Relaxed structures: P63mc GaN(10-10) on Cmcm CaPtO3(001)

4 cells of GaN(10-10) on 4 of CaPtO3(001), with [1-210] along [100]; the film is strained by −1.3% and −5.0% in the plane and +2.1% along its normal. The learned potential PET-MAD placed the film on the substrate, for up to three pairs of terminations. DFT then relaxed up to 6 Å on each side of the interface, with the rest of the substrate held and the rest of the film rigid, and the same atoms of each slab alone.

The interface (24 Ca, 56 Ga, 56 N, 72 O and 24 Pt atoms), relaxed in r2SCAN+rVV10:
232
Lattice="-6.284 0 0 -3.142 -9.8489 0 0 0 56" pbc="T T F"
O -9.204 -9.311 7.116
O -7.633 -4.387 7.116
Ca -8.104 -7.371 7.387
Ca -6.533 -2.447 7.387
O -6.288 -6.183 8.697
O -3.095 -6.153 8.708
O -4.717 -1.259 8.697
O -1.524 -1.229 8.708
Pt -9.384 -9.824 9.007
Pt -7.813 -4.9 9.007
Pt -4.673 -4.974 9.068
Pt -3.102 -0.05 9.068
O -7.788 -8.592 9.342
O -6.217 -3.668 9.342
O -4.708 -8.62 9.378
O -3.137 -3.695 9.378
Ca -6.292 -7.402 10.813
Ca -4.721 -2.478 10.813
Ca -3.124 -7.43 10.858
O -4.707 -5.773 10.892
O -7.871 -5.727 10.876
Ca -1.553 -2.506 10.858
O -6.299 -0.802 10.876
O -3.136 -0.849 10.892
O -7.853 -8.587 12.351
O -4.716 -8.583 12.361
O -6.282 -3.662 12.351
O -3.145 -3.659 12.361
Pt -4.713 -4.924 12.696
Pt -1.571 -4.924 12.696
Pt -3.142 0 12.696
Pt 0 0 12.696
O -6.284 -6.195 13.043
O -3.142 -6.195 13.043
O -4.713 -1.271 13.043
O -1.571 -1.271 13.043
O -6.284 -9.031 14.535
O -3.142 -9.031 14.535
Ca -7.855 -7.375 14.535
Ca -4.713 -7.375 14.535
O -4.713 -4.107 14.535
O -1.571 -4.107 14.535
Ca -6.284 -2.45 14.535
Ca -3.142 -2.45 14.535
O -6.284 -6.195 16.027
O -3.142 -6.195 16.027
O -4.713 -1.271 16.027
O -1.571 -1.271 16.027
Pt -4.713 -4.924 16.374
Pt -1.571 -4.924 16.374
Pt -3.142 0 16.374
Pt 0 0 16.374
O -7.855 -8.578 16.722
O -4.713 -8.578 16.722
O -6.284 -3.654 16.722
O -3.142 -3.654 16.722
Ca -6.284 -7.398 18.213
Ca -3.142 -7.398 18.213
O -7.855 -5.742 18.213
O -4.713 -5.742 18.213
Ca -4.713 -2.474 18.213
Ca -1.571 -2.474 18.213
O -6.284 -0.818 18.213
O -3.142 -0.818 18.213
O -7.855 -8.578 19.705
O -4.713 -8.578 19.705
O -6.284 -3.654 19.705
O -3.142 -3.654 19.705
Pt -4.713 -4.924 20.053
Pt -1.571 -4.924 20.053
Pt -3.142 0 20.053
Pt 0 0 20.053
O -6.284 -6.195 20.4
O -3.142 -6.195 20.4
O -4.713 -1.271 20.4
O -1.571 -1.271 20.4
O -6.284 -9.031 21.892
O -3.142 -9.031 21.892
Ca -7.855 -7.375 21.892
Ca -4.713 -7.375 21.892
O -4.713 -4.107 21.892
O -1.571 -4.107 21.892
Ca -6.284 -2.45 21.892
Ca -3.142 -2.45 21.892
O -6.284 -6.195 23.384
O -3.142 -6.195 23.384
O -4.713 -1.271 23.384
O -1.571 -1.271 23.384
Pt -9.424 -9.844 23.728
Pt -7.855 -4.93 23.718
Pt -4.711 -4.934 23.724
Pt -3.143 -0.004 23.721
O -7.859 -8.591 24.091
O -4.709 -8.593 24.095
O -6.287 -3.673 24.084
O -3.137 -3.671 24.072
O -7.87 -5.806 25.505
O -4.714 -5.74 25.546
O -6.271 -0.859 25.527
O -3.139 -0.807 25.533
Ca -6.264 -7.435 25.591
Ca -4.685 -2.518 25.604
Ca -1.564 -2.483 25.588
Ca -3.156 -7.416 25.682
O -3.044 -3.666 27.025
O -7.85 -8.638 27.109
O -4.678 -8.61 27.136
O -6.226 -3.678 27.059
Pt -7.761 -4.935 27.273
Pt -6.248 -0.058 27.333
Pt -4.61 -4.914 27.398
Pt -3.13 -0.048 27.394
O -6.209 -6.122 27.643
O -3.069 -6.143 27.685
O -4.675 -1.283 27.677
O -1.558 -1.28 27.652
Ca -3.052 -2.408 29.086
Ca -5.44 -7.478 29.168
O -4.412 -4.284 29.281
O -6.186 -9.58 29.384
N -4.1 -6.953 31.005
N -7.135 -6.934 30.993
Ga -4.116 -5.067 30.954
N -1.01 -2.048 30.986
Ga -3.992 -0.116 31.031
N -4.062 -1.975 31.114
Ga -0.964 -0.228 31.24
Ga -7.207 -5.124 31.296
Ga -2.493 -7.459 31.846
N -8.758 -9.372 31.899
Ga -5.664 -2.54 31.878
N -2.548 -4.461 31.953
N -5.625 -4.447 32.016
Ga -2.53 -2.541 32.049
N -5.631 -9.349 32.078
Ga -5.604 -7.442 32.071
N -2.491 -6.936 33.789
Ga -2.521 -5.031 33.845
N -5.656 -1.996 33.812
Ga -5.623 -0.09 33.816
N -5.632 -6.895 33.901
Ga -5.632 -4.99 33.877
N -2.499 -1.994 33.894
Ga -2.498 -0.091 33.905
N -7.222 -9.371 34.81
N -4.044 -9.378 34.804
Ga -7.224 -7.459 34.794
Ga -4.043 -7.468 34.795
N -7.228 -4.457 34.8
N -4.064 -4.444 34.814
Ga -4.093 -2.532 34.793
Ga -0.918 -2.543 34.801
N -7.211 -6.916 36.648
N -4.069 -6.916 36.648
N -4.069 -1.992 36.648
N -0.927 -1.992 36.648
Ga -7.211 -5.005 36.658
Ga -4.069 -5.005 36.658
Ga -4.069 -0.081 36.658
Ga -0.927 -0.081 36.658
N -8.782 -9.378 37.621
N -5.64 -9.378 37.621
Ga -5.64 -7.467 37.612
Ga -2.498 -7.467 37.612
N -5.64 -4.454 37.621
N -2.498 -4.454 37.621
Ga -5.64 -2.542 37.612
Ga -2.498 -2.542 37.612
N -5.64 -6.916 39.463
N -2.498 -6.916 39.463
Ga -5.64 -5.005 39.472
Ga -2.498 -5.005 39.472
N -5.64 -1.992 39.463
N -2.498 -1.992 39.463
Ga -5.64 -0.081 39.472
Ga -2.498 -0.081 39.472
N -7.211 -9.378 40.436
N -4.069 -9.378 40.436
Ga -7.211 -7.467 40.426
Ga -4.069 -7.467 40.426
N -7.211 -4.454 40.436
N -4.069 -4.454 40.436
Ga -4.069 -2.542 40.426
Ga -0.927 -2.542 40.426
N -7.211 -6.916 42.277
N -4.069 -6.916 42.277
Ga -7.211 -5.005 42.286
Ga -4.069 -5.005 42.286
N -4.069 -1.992 42.277
N -0.927 -1.992 42.277
Ga -4.069 -0.081 42.286
Ga -0.927 -0.081 42.286
Ga -5.64 -7.467 43.241
Ga -2.498 -7.467 43.241
Ga -5.64 -2.542 43.241
Ga -2.498 -2.542 43.241
N -8.782 -9.378 43.25
N -5.64 -9.378 43.25
N -5.64 -4.454 43.25
N -2.498 -4.454 43.25
N -5.641 -6.909 45.086
N -2.499 -6.909 45.086
Ga -5.641 -4.995 45.111
Ga -2.499 -4.995 45.111
N -5.641 -1.984 45.086
N -2.499 -1.984 45.086
Ga -5.641 -0.07 45.111
Ga -2.499 -0.07 45.111
Ga -7.213 -7.485 46.003
Ga -4.07 -7.485 46.003
Ga -4.07 -2.56 46.003
Ga -0.928 -2.56 46.003
N -7.212 -9.388 46.072
N -4.07 -9.388 46.072
N -7.212 -4.463 46.072
N -4.07 -4.463 46.072
N -7.213 -6.901 47.891
N -4.071 -6.901 47.891
N -4.071 -1.976 47.891
N -0.929 -1.976 47.891
Ga -7.209 -5 47.994
Ga -4.068 -5 47.994
Ga -4.068 -0.075 47.994
Ga -0.925 -0.075 47.994
Ga -5.642 -7.634 48.604
Ga -2.5 -7.634 48.604
Ga -5.642 -2.71 48.604
Ga -2.5 -2.71 48.604
N -8.781 -9.416 48.903
N -5.639 -9.416 48.903
N -5.639 -4.492 48.903
N -2.497 -4.492 48.903

The strained slab of P63mc GaN(10-10) alone (56 Ga and 56 N atoms), relaxed in r2SCAN+rVV10:
112
Lattice="-6.284 0 0 -3.142 -9.8489 0 0 0 32" pbc="T T F"
N -7.196 -6.928 7.055
N -4.054 -6.928 7.055
N -4.054 -2.003 7.055
N -0.912 -2.003 7.055
Ga -7.196 -5.142 7.328
Ga -4.054 -5.142 7.328
Ga -4.054 -0.218 7.328
Ga -0.912 -0.218 7.328
Ga -5.625 -7.44 7.948
Ga -2.483 -7.44 7.948
Ga -5.625 -2.516 7.948
Ga -2.483 -2.516 7.948
N -8.767 -9.341 8.057
N -5.625 -9.341 8.057
N -5.625 -4.417 8.057
N -2.483 -4.417 8.057
N -5.625 -6.906 9.88
N -2.483 -6.906 9.88
Ga -5.625 -5.005 9.942
Ga -2.483 -5.005 9.942
N -5.625 -1.981 9.88
N -2.483 -1.981 9.88
Ga -5.625 -0.081 9.942
Ga -2.483 -0.081 9.942
Ga -7.196 -7.441 10.835
Ga -4.054 -7.441 10.835
Ga -4.054 -2.517 10.835
Ga -0.912 -2.517 10.835
N -7.196 -9.355 10.863
N -4.054 -9.355 10.863
N -7.196 -4.43 10.863
N -4.054 -4.43 10.863
N -7.196 -6.9 12.699
N -4.054 -6.9 12.699
Ga -7.196 -4.989 12.708
Ga -4.054 -4.989 12.708
N -4.054 -1.976 12.699
N -0.912 -1.976 12.699
Ga -4.054 -0.065 12.708
Ga -0.912 -0.065 12.708
N -8.767 -9.362 13.672
N -5.625 -9.362 13.672
Ga -5.625 -7.451 13.662
Ga -2.483 -7.451 13.662
N -5.625 -4.438 13.672
N -2.483 -4.438 13.672
Ga -5.625 -2.526 13.662
Ga -2.483 -2.526 13.662
N -5.625 -6.9 15.513
N -2.483 -6.9 15.513
Ga -5.625 -4.989 15.523
Ga -2.483 -4.989 15.523
N -5.625 -1.976 15.513
N -2.483 -1.976 15.513
Ga -5.625 -0.065 15.523
Ga -2.483 -0.065 15.523
N -7.196 -9.362 16.486
N -4.054 -9.362 16.486
Ga -7.196 -7.451 16.477
Ga -4.054 -7.451 16.477
N -7.196 -4.438 16.486
N -4.054 -4.438 16.486
Ga -4.054 -2.526 16.477
Ga -0.912 -2.526 16.477
N -7.196 -6.9 18.328
N -4.054 -6.9 18.328
Ga -7.196 -4.989 18.337
Ga -4.054 -4.989 18.337
N -4.054 -1.976 18.328
N -0.912 -1.976 18.328
Ga -4.054 -0.065 18.337
Ga -0.912 -0.065 18.337
N -8.767 -9.362 19.301
N -5.625 -9.362 19.301
Ga -5.625 -7.451 19.291
Ga -2.483 -7.451 19.291
N -5.625 -4.438 19.301
N -2.483 -4.438 19.301
Ga -5.625 -2.526 19.291
Ga -2.483 -2.526 19.291
N -5.625 -6.893 21.136
N -2.483 -6.893 21.136
N -5.625 -1.968 21.136
N -2.483 -1.968 21.136
Ga -5.625 -4.979 21.162
Ga -2.483 -4.979 21.162
Ga -5.625 -0.054 21.162
Ga -2.483 -0.054 21.162
N -7.197 -9.372 22.123
N -4.055 -9.372 22.123
Ga -7.197 -7.469 22.054
Ga -4.055 -7.469 22.054
N -7.197 -4.447 22.123
N -4.055 -4.447 22.123
Ga -4.055 -2.544 22.054
Ga -0.913 -2.544 22.054
N -7.197 -6.885 23.941
N -4.056 -6.885 23.941
N -4.056 -1.96 23.941
N -0.913 -1.96 23.941
Ga -7.194 -4.984 24.044
Ga -4.052 -4.984 24.044
Ga -4.052 -0.059 24.044
Ga -0.91 -0.059 24.044
Ga -5.627 -7.618 24.654
Ga -2.485 -7.618 24.654
Ga -5.626 -2.694 24.654
Ga -2.485 -2.694 24.654
N -8.765 -9.4 24.953
N -5.623 -9.4 24.953
N -5.623 -4.476 24.953
N -2.481 -4.476 24.953
